Relaxed structures: amorphous Ta75La25 oxide

A learned potential made each cell by melting and quenching, and DFT then relaxed it at 0 K.

A cell of the glass, with its volume free (La8O72Ta24), relaxed in r2SCAN+rVV10:
104
Lattice="11.2753 0 0 0 11.2753 0 0 0 11.2753" pbc="T T T"
O 3.085 4.042 0.128
Ta 8.152 4.006 0.183
O 7.453 5.774 0.213
O 10.307 10.27 0.326
O 10.26 6.722 0.488
O 5.177 2.789 0.7
O 8.283 8.438 0.789
O 7.8 11.213 0.88
O 1.819 6.665 1.033
Ta 6.394 1.183 1.091
O 7.779 2.534 1.384
Ta 8.695 6.667 1.49
Ta 0.88 1.813 1.719
O 0.288 3.574 1.784
O 9.052 4.733 1.805
Ta 3.743 3.626 1.948
O 4.736 5.415 1.9
O 3.313 8.843 1.864
O 10.337 1.097 2.005
O 2.791 1.894 1.965
O 0.414 8.719 1.999
O 5.329 0.203 2.155
Ta 10.696 10.412 2.171
O 1.206 11.197 2.429
O 6.876 7.351 2.623
Ta 2.066 7.766 2.617
O 4.945 2.903 3.223
O 2.555 4.343 3.2
La 9.496 2.951 3.281
O 9.418 6.888 3.31
O 9.3 10.082 3.274
La 3.436 10.961 3.345
Ta 5.55 6.346 3.457
O 6.836 4.96 3.674
O 3.492 6.805 3.689
O 0.562 2.123 4.018
O 7.317 2.138 3.96
O 1.06 6.297 4.134
O 1.902 9.06 4.205
La 7.979 8.749 4.615
Ta 6.073 3.45 4.697
O 6.909 10.788 4.655
Ta 10.532 6.492 4.842
O 10.721 8.48 4.83
Ta 2.691 5.251 4.885
O 5.551 7.665 4.909
O 4.632 4.875 5
O 10.005 4.633 5.08
O 2.971 1.226 5.19
O 4.231 9.897 5.411
O 9.138 2.085 5.492
Ta 7.484 0.928 5.602
Ta 1.281 1.891 5.725
O 0.61 11.181 5.699
O 5.674 1.869 5.778
O 2.049 3.773 5.799
Ta 0.836 9.362 5.783
O 8.993 7.042 6.04
O 7.322 4.031 6.127
Ta 4.231 8.267 6.348
O 8.986 11.07 6.373
O 2.968 6.435 6.522
O 0.162 6.589 6.641
Ta 9.5 3.571 6.724
O 11.181 2.82 6.95
O 2.306 8.783 6.896
La 4.219 0.47 7.099
O 5.581 7.067 7.297
O 6.73 0.401 7.449
O 10.77 9.019 7.351
O 8.086 8.938 7.538
O 1.99 1.181 7.614
O 9.401 5.193 7.771
O 4.922 9.371 7.803
Ta 9.545 7.228 7.896
O 8.389 2.587 8.05
Ta 9.582 10.427 8.008
La 6.588 5.006 8.12
Ta 1.578 6.432 8.063
O 5.372 2.366 8.384
O 10.976 0.279 8.636
Ta 6.434 8.32 8.618
O 1.585 4.806 8.821
O 7.895 6.872 8.824
Ta 7.124 1.511 8.931
O 11.134 6.888 9.081
O 8.5 0.167 9.43
Ta 1.392 0.826 9.437
O 4.622 4.685 9.44
O 2.396 7.39 9.463
O 9.573 9 9.534
O 3.171 1.741 9.806
O 5.647 7.308 9.944
O 6.784 9.632 9.978
O 1.849 10.455 9.977
Ta 4.564 2.935 10.123
O 6.913 3.324 10.078
O 5.948 0.979 10.482
O 9.686 3.838 10.512
La 0.527 8.503 10.751
Ta 8.387 9.889 10.936
La 3.977 6.415 11.049
O 0.804 1.766 11.065
La 0.461 4.795 11.068

A cell of the glass, with its volume free (La8O72Ta24), relaxed in r2SCAN+rVV10:
104
Lattice="11.2452 0 0 0 11.2452 0 0 0 11.2452" pbc="T T T"
O 7.549 11.018 0.031
O 8.597 4.609 0.208
O 5.388 7.581 0.194
O 11.211 5.58 0.327
O 1.518 8.966 0.278
La 10.535 9.63 0.315
Ta 9.671 2.506 0.463
O 9.881 0.687 0.918
O 7.686 1.997 1.104
O 9.508 7.488 1.077
O 3.714 9.893 1.199
O 2.187 4.98 1.487
O 0.926 10.803 1.882
Ta 8.035 0.115 2.013
O 5.436 5.224 2.045
Ta 5.21 7.05 2.057
Ta 2.04 9.144 2.124
O 9.873 3.201 2.179
O 3.284 7.425 2.208
O 0.773 7.677 2.247
O 6.292 10.617 2.164
O 6.839 7.955 2.302
O 2.983 1.028 2.414
O 9.04 9.791 2.372
Ta 4.492 11.08 2.509
La 3.555 3.327 2.636
La 7.523 3.89 2.581
O 5.434 1.83 2.799
Ta 1.587 6.134 2.947
Ta 8.65 7.7 2.917
O 8.449 5.907 2.988
O 1.274 2.643 3.162
Ta 1.209 0.707 3.447
O 0.172 5.092 3.506
O 3.415 9.739 3.532
O 7.853 1.003 3.684
O 3.102 5.292 4.013
O 1.033 9.735 4.012
O 10.739 1.241 4.146
Ta 10.883 3.34 4.146
O 10.261 7.734 4.094
O 5.205 7.134 4.248
O 4.855 11.182 4.484
O 9.036 3.703 4.579
O 1.705 7.167 4.68
O 7.82 8.161 4.686
Ta 5.657 1.706 4.752
O 6.529 3.521 4.864
O 2.231 0.567 4.997
O 4.117 2.578 5.027
Ta 0.216 8.496 5.234
Ta 3.532 6.559 5.454
Ta 3.299 10.283 5.612
Ta 6.532 7.419 5.806
La 9.074 0.467 5.852
O 0.207 3.464 5.858
O 3.507 8.393 5.888
O 7.941 5.893 6.015
Ta 7.818 4.052 6.121
O 10.206 9.587 6.074
O 6.621 0.861 6.237
O 5.989 9.145 6.318
O 5.127 5.983 6.426
O 1.647 10.004 6.715
O 0.119 7.26 6.863
O 8.889 2.726 6.96
O 4.29 10.941 7.029
O 2.597 5.926 7.071
O 11.031 0.742 7.279
O 8.084 10.321 7.582
Ta 6.229 10.638 7.615
O 6.742 3.955 7.818
O 7.141 7.472 7.777
La 9.365 8.31 7.939
La 10.849 2.943 8.192
Ta 0.988 10.935 8.277
Ta 1.206 6.638 8.356
La 4.444 4.916 8.509
O 3.903 2.488 8.602
O 1.915 8.266 8.686
O 6.369 0.888 8.888
O 4.675 7.171 8.876
O 0.882 4.719 8.96
O 9.175 5.112 9.072
O 1.293 1.483 9.164
O 5.87 9.483 9.203
O 10.923 10.019 9.222
O 2.775 10.897 9.339
O 10.843 7.098 9.531
Ta 7.599 4.083 9.554
Ta 6.377 7.59 9.578
Ta 3.144 1.533 9.896
O 8.643 2.4 9.933
O 6.495 5.631 9.859
O 2.547 5.959 10.087
O 8.322 7.673 10.109
La 3.499 8.808 10.247
O 6.188 3.19 10.568
Ta 6.523 1.26 10.683
O 11.227 3.098 10.841
Ta 9.59 6.226 10.819
Ta 1.465 4.596 10.91
O 4.676 0.931 11.126
O 2.659 3.017 11.063

A cell of the glass, with its volume free (La8O72Ta24), relaxed in r2SCAN+rVV10:
104
Lattice="11.3421 0 0 0 11.3421 0 0 0 11.3421" pbc="T T T"
La 3.56 6.74 0.022
O 6.27 3.401 0.159
Ta 10.414 2.683 0.301
O 8.939 3.961 0.284
O 9.455 9.065 0.302
O 3.26 4.365 0.38
O 10.88 6.726 0.391
O 1.851 8.161 0.441
O 10.996 0.835 0.554
La 4.31 1.848 0.731
O 2.672 11.278 1.091
O 0.356 10.006 1.198
O 8.825 1.668 1.284
O 7.728 6.886 1.362
Ta 7.525 3.11 1.488
O 7.143 9.538 1.452
O 4.356 8.291 1.634
O 11.242 3.142 2.011
La 9.631 10.821 1.965
O 6.161 1.939 2.26
La 2.284 9.438 2.498
Ta 5.739 9.123 2.554
O 7.011 4.537 2.694
O 4.608 10.713 2.729
O 9.702 5.218 2.85
Ta 8.121 6.255 3.136
O 1.652 5.233 3.197
O 4.238 3.348 3.285
Ta 0.01 4.367 3.39
O 6.271 7.446 3.51
O 9.179 7.855 3.494
O 7.953 2.478 3.839
O 0.235 9.163 3.854
O 10.486 0.908 4.032
Ta 5.928 2.888 4.05
O 4.076 5.852 4.11
O 1.583 2.962 4.282
O 3.964 8.767 4.307
O 6.288 10.026 4.331
O 2.62 11.274 4.391
Ta 2.948 4.271 4.519
Ta 4.434 10.976 4.705
O 11.14 6.239 4.829
O 5.325 1.297 4.947
Ta 10.559 8.052 4.875
O 7.934 5.905 5.025
Ta 4.856 7.292 4.972
Ta 9.131 1.655 5.089
O 10.641 3.627 5.059
O 8.132 0.109 5.326
O 6.328 4.127 5.364
La 1.043 1.093 5.686
O 9.1 8.873 5.903
Ta 7.454 9.698 5.887
O 3.923 3.511 5.987
O 1.945 5.149 6.049
O 6.299 8.092 6.052
O 8.409 2.978 6.45
Ta 11.217 4.98 6.505
O 4.316 10.269 6.467
O 3.943 6.879 6.631
O 0.161 8.519 6.566
Ta 7.659 4.866 6.65
O 10.191 1.257 6.799
O 9.525 5.658 6.957
O 2.928 1.457 7.169
O 1.698 10.516 7.461
O 6.984 10.168 7.568
O 6.853 6.131 7.725
Ta 4.32 2.839 7.833
O 11.013 3.594 7.76
O 0.677 6.224 7.784
O 5.949 3.723 7.863
Ta 2.664 5.968 7.907
O 5.149 1.057 8.143
Ta 3.474 11.166 8.083
Ta 9.289 2.348 8.212
Ta 0.909 8.903 8.223
O 2.641 4.025 8.252
La 5.482 8.064 8.307
O 2.517 8.006 8.499
O 7.899 1.146 8.745
O 8.473 4.066 8.681
O 4.281 6.025 9.059
O 4.797 10.14 9.115
Ta 6.491 11.274 9.348
O 10.986 7.97 9.396
O 2.694 0.187 9.739
La 10.391 5.64 9.666
O 10.204 2.047 9.819
O 3.978 2.826 9.773
La 6.581 5.021 9.857
O 1.888 5.723 9.867
O 0.658 10.058 9.933
O 8.38 6.827 10.04
O 7.291 9.668 10.043
Ta 2.235 3.818 10.293
O 5.911 7.399 10.687
O 0.291 3.977 10.813
O 5.929 0.669 10.908
O 1.792 2.044 11.09
Ta 1.341 0.13 11.172
Ta 7.696 8.116 11.197
Ta 11.309 8.432 11.286

A cell of the glass, with its volume free (La8O72Ta24), relaxed in r2SCAN+rVV10:
104
Lattice="11.3669 0 0 0 11.3669 0 0 0 11.3669" pbc="T T T"
Ta 4.891 2.259 0.319
Ta 2.614 5.333 0.293
O 5.931 8.833 0.263
O 1.176 6.399 0.463
Ta 8.368 3.812 0.705
O 9.395 5.73 0.741
O 9.025 9.027 0.684
O 8.335 1.909 0.767
O 10.526 0.234 0.91
O 1.277 2.047 0.969
O 4.179 6.467 1.155
O 5.945 3.418 1.319
La 2.227 11.059 1.307
O 6.909 6.636 1.43
Ta 7.339 8.389 1.44
O 0.51 9.354 1.378
O 4.35 1.262 1.855
O 2.584 4.386 2.099
O 11.165 4.373 2.109
Ta 1.174 3.138 2.454
O 8.267 4.252 2.567
Ta 10.064 5.894 2.574
O 8.852 7.616 2.94
La 5.707 5.201 2.961
O 0.113 6.933 2.981
O 6.476 9.129 3.042
O 0.986 11.124 3.404
La 11.096 9.172 3.48
O 3.842 10.708 3.476
O 2.342 1.971 3.626
Ta 4.258 1.476 3.835
O 11.219 2.455 3.773
O 4.968 3.133 3.844
O 8.397 1.612 3.918
O 8.824 10.072 4.012
O 9.657 5.191 4.335
O 6.064 0.417 4.358
O 6.808 6.902 4.42
Ta 8.678 3.448 4.477
Ta 5.162 9.85 4.465
Ta 8.184 8.294 4.666
Ta 0.627 0.981 4.792
Ta 7.954 0.166 5.002
O 7.057 4.087 5.013
O 4.485 8.197 5.073
O 4.603 5.723 5.294
O 10.378 0.208 5.414
O 9.908 7.927 5.354
O 0.917 8.676 5.605
O 6.945 9.691 5.557
O 3.828 1.762 5.687
O 0.802 5.126 5.875
O 1.885 0.182 6.075
La 2.423 6.838 6.109
Ta 5.827 7.012 6.125
O 9.4 3.262 6.155
O 4.492 10.535 6.175
O 0.592 2.293 6.358
La 5.064 3.619 6.455
O 7.803 7.485 6.532
O 7.837 0.909 6.721
La 9.835 5.568 6.654
Ta 10.97 8.825 6.97
Ta 3.473 0.37 7.131
Ta 1.319 3.826 7.179
O 3.014 4.679 7.224
O 9.206 9.752 7.157
O 6.076 5.611 7.399
O 5.667 8.277 7.567
La 10.298 0.797 7.778
O 5.049 1.36 7.84
O 10.899 7.233 7.865
Ta 7.469 9.067 7.958
O 2.112 7.972 8.097
O 0.378 10.156 8.056
O 6.667 3.331 8.316
O 0.005 4.411 8.324
O 2.354 2.309 8.393
O 2.974 10.683 8.598
Ta 6.803 1.298 8.685
O 6.896 10.764 8.679
O 8.741 5.495 8.798
Ta 6.987 5.12 9.066
O 8.624 1.668 9.31
O 8.093 8.221 9.35
Ta 1.874 9.312 9.389
O 0.13 1.721 9.875
O 5.988 6.531 9.941
O 9.835 10.993 9.981
O 3.383 6.217 10.138
Ta 1.929 2.34 10.238
La 10.896 5.889 10.205
O 0.117 8.416 10.166
O 6.073 1.471 10.44
O 1.392 4.179 10.583
O 3.297 8.809 10.643
O 7.166 4.273 10.741
O 1.138 10.655 10.663
O 3.247 1.117 10.879
Ta 9.824 1.386 10.967
O 3.705 3.557 10.983
Ta 4.658 7.427 10.95
O 9.97 3.426 11.1
Ta 10.697 9.776 11.284

A cell of the glass, with its volume free (La8O72Ta24), relaxed in r2SCAN+rVV10:
104
Lattice="11.2006 0 0 0 11.2006 0 0 0 11.2006" pbc="T T T"
O 0.221 4.995 0.005
O 1.208 8.476 0.42
O 10.32 7.14 0.547
O 2.476 6.295 0.601
O 4.61 1.651 0.829
La 5.644 10.751 0.777
O 9.851 0.934 0.921
Ta 8.61 2.699 0.884
O 5.776 6.267 0.95
O 1.466 1.729 1.122
O 7.959 10.246 1.095
O 2.985 10.29 1.158
Ta 3.288 2.732 1.361
O 7.182 3.762 1.85
O 10.507 9.87 1.847
O 4.295 4.299 1.872
Ta 2.972 5.727 2.234
O 1.742 4.176 2.286
La 10.617 5.589 2.284
O 7.976 1.424 2.405
O 9.766 3.275 2.449
Ta 6.513 5.357 2.509
Ta 9.072 10.854 2.483
La 1.386 9.239 2.64
O 5.683 9.696 2.851
O 1.427 6.734 3.028
O 3.06 1.773 3.135
O 8.323 5.784 3.107
O 3.897 7.313 3.128
O 6.546 7.319 3.407
O 10.123 7.612 3.426
O 10.137 0.808 3.722
La 0.782 2.442 3.797
O 8.426 9.588 3.891
O 5.482 4.889 3.965
Ta 8.413 7.641 4.025
Ta 8.796 2.362 4.097
Ta 5.081 8.561 4.105
O 5.357 1.224 4.156
O 2.926 5.014 4.496
O 3.79 10.001 4.559
Ta 3.504 0.7 4.694
O 1.57 11.121 4.694
O 7.318 3.221 4.928
O 1.475 8.483 4.868
Ta 1.796 6.57 5.01
O 7.93 0.88 5.118
O 10.169 3.04 5.11
O 0.192 5.636 5.093
Ta 6.221 1.795 5.714
O 2.346 2.185 5.654
Ta 4.558 5.042 5.653
O 6.136 8.761 5.755
O 3.673 6.962 5.882
O 8.547 7.531 5.897
O 6.034 6.072 6.127
O 5.152 3.339 6.253
Ta 1.345 9.892 6.264
O 4.392 0.781 6.38
La 8.625 10.186 6.397
O 10.819 9.381 6.632
O 1.482 6.85 6.962
La 10.439 6.271 7.193
O 2.779 9.086 7.222
O 1.295 0.322 7.343
O 6.781 0.648 7.291
Ta 6.889 7.255 7.364
Ta 1.879 2.12 7.515
O 3.626 5.115 7.518
O 8.149 5.712 7.547
O 0.734 3.586 7.562
La 4.899 10.23 7.891
Ta 3.141 7.073 7.974
O 7.65 8.84 8.027
O 5.028 7.812 8.121
O 3.477 2.605 8.332
O 7.845 2.807 8.374
O 9.833 4.608 8.865
O 9.057 11.186 8.983
Ta 7.543 0.995 9.123
Ta 7.773 4.538 9.119
O 1.392 5.508 9.164
O 6.703 6.321 9.212
Ta 4.022 4.205 9.317
O 10.744 7.558 9.254
O 1.013 2.098 9.506
O 5.815 3.916 9.494
O 2.238 7.979 9.452
O 3.281 10.856 9.459
Ta 0.235 3.967 9.574
O 4.057 6.119 9.683
O 6.19 11.009 9.668
O 0.697 10.668 10.466
Ta 0.719 6.876 10.599
Ta 5.607 7.294 10.573
Ta 2.547 9.649 10.647
O 10.223 2.78 10.746
La 9.383 9.055 10.735
O 3.004 3.587 10.789
O 7.07 8.347 10.805
O 4.393 8.739 10.821
O 7.504 1.67 10.929
O 8.259 4.356 10.914
Ta 0.243 1.167 11.065

A cell of the glass, with its volume free (La8O72Ta24), relaxed in r2SCAN+rVV10:
104
Lattice="11.4198 0 0 0 11.4198 0 0 0 11.4198" pbc="T T T"
O 2.032 7.537 0.1
O 9.031 4.279 0.197
O 10.686 6.956 0.254
O 7.447 1.695 0.367
O 3.242 5.202 0.62
O 5.526 6.842 0.748
La 9.07 11.183 0.672
La 5.476 0.558 1.117
Ta 9.177 7.861 1.152
La 0.81 5.565 1.3
O 7.678 9.015 1.329
O 3.686 2.31 1.365
O 0.985 9.481 1.397
O 1.497 3.327 1.563
O 5.174 9.518 1.681
O 6.831 4.657 1.784
Ta 8.786 4.505 2.086
O 10.04 9.21 2.321
Ta 5.391 5.662 2.384
O 8.815 6.533 2.408
O 7.512 11.298 2.413
O 8.613 2.661 2.518
O 10.556 4.688 2.721
O 3.789 7.078 2.767
Ta 2.786 3.129 2.994
O 4.336 4.251 2.994
O 0.482 7.125 3.106
Ta 0.368 9.127 3.14
Ta 4.082 9.099 3.126
O 3.42 10.93 3.167
O 9.924 0.609 3.475
Ta 8.053 1.219 3.536
O 6.104 1.703 3.484
O 1.468 1.703 3.598
O 1.927 4.846 3.594
O 2.259 8.604 3.843
O 6.127 6.21 3.946
O 8.343 4.693 4.149
Ta 2.384 6.607 4.234
O 0.785 10.701 4.154
O 3.683 2.154 4.517
Ta 11.334 1.199 4.68
O 4.899 8.995 4.746
Ta 2.811 0.323 4.83
La 10.29 6.114 4.772
O 10.435 8.642 4.811
O 10.594 2.752 5.297
O 7.633 1.302 5.418
Ta 5.659 1.893 5.378
O 5.762 3.789 5.351
Ta 7.13 5.142 5.453
O 3.615 6.085 5.519
O 1.077 6.885 5.58
O 4.631 0.288 5.672
O 7.812 6.945 5.877
O 1.408 0.988 6.016
O 2.777 10.225 6.025
O 10.263 0.113 6.115
Ta 10.331 9.669 6.352
O 8.202 4.336 6.734
Ta 4.346 9.281 6.754
O 6.289 9.644 6.87
La 9.178 2.296 7.216
O 5.33 7.384 7.19
O 6.164 1.883 7.341
O 10.673 6.465 7.275
O 0.436 9.223 7.277
O 2.925 7.979 7.381
O 8.878 9.113 7.367
Ta 3.869 6.023 7.518
Ta 7.238 7.921 7.495
Ta 0.958 7.227 7.584
O 4.893 4.509 7.698
O 2.002 5.618 7.788
O 3.489 2.046 7.893
La 2.104 0.204 8.267
O 4.207 10.363 8.254
O 0.015 1.567 8.433
O 7.781 6.49 8.501
Ta 4.983 2.714 8.737
La 6.506 11.128 8.748
O 8.427 1.224 9.242
O 9.885 3.575 9.28
O 6.823 8.748 9.311
O 3.953 6.345 9.445
O 0.43 7.544 9.403
O 6.857 3.503 9.583
La 9.646 6.015 9.57
O 5.185 1.253 9.974
Ta 11.417 2.507 10.018
O 1.281 10.171 10.023
O 4.032 3.684 10.142
O 1.832 1.761 10.449
Ta 8.239 2.725 10.465
O 0.981 4.145 10.586
O 4.574 8.627 10.752
Ta 0.559 8.82 10.952
O 8.041 7.285 11.082
O 10.129 9.348 11.102
O 6.779 10.559 11.066
O 10.279 1.702 11.239
Ta 3.783 6.927 11.157
Ta 6.475 8.626 11.23
Ta 2.693 3.253 11.325
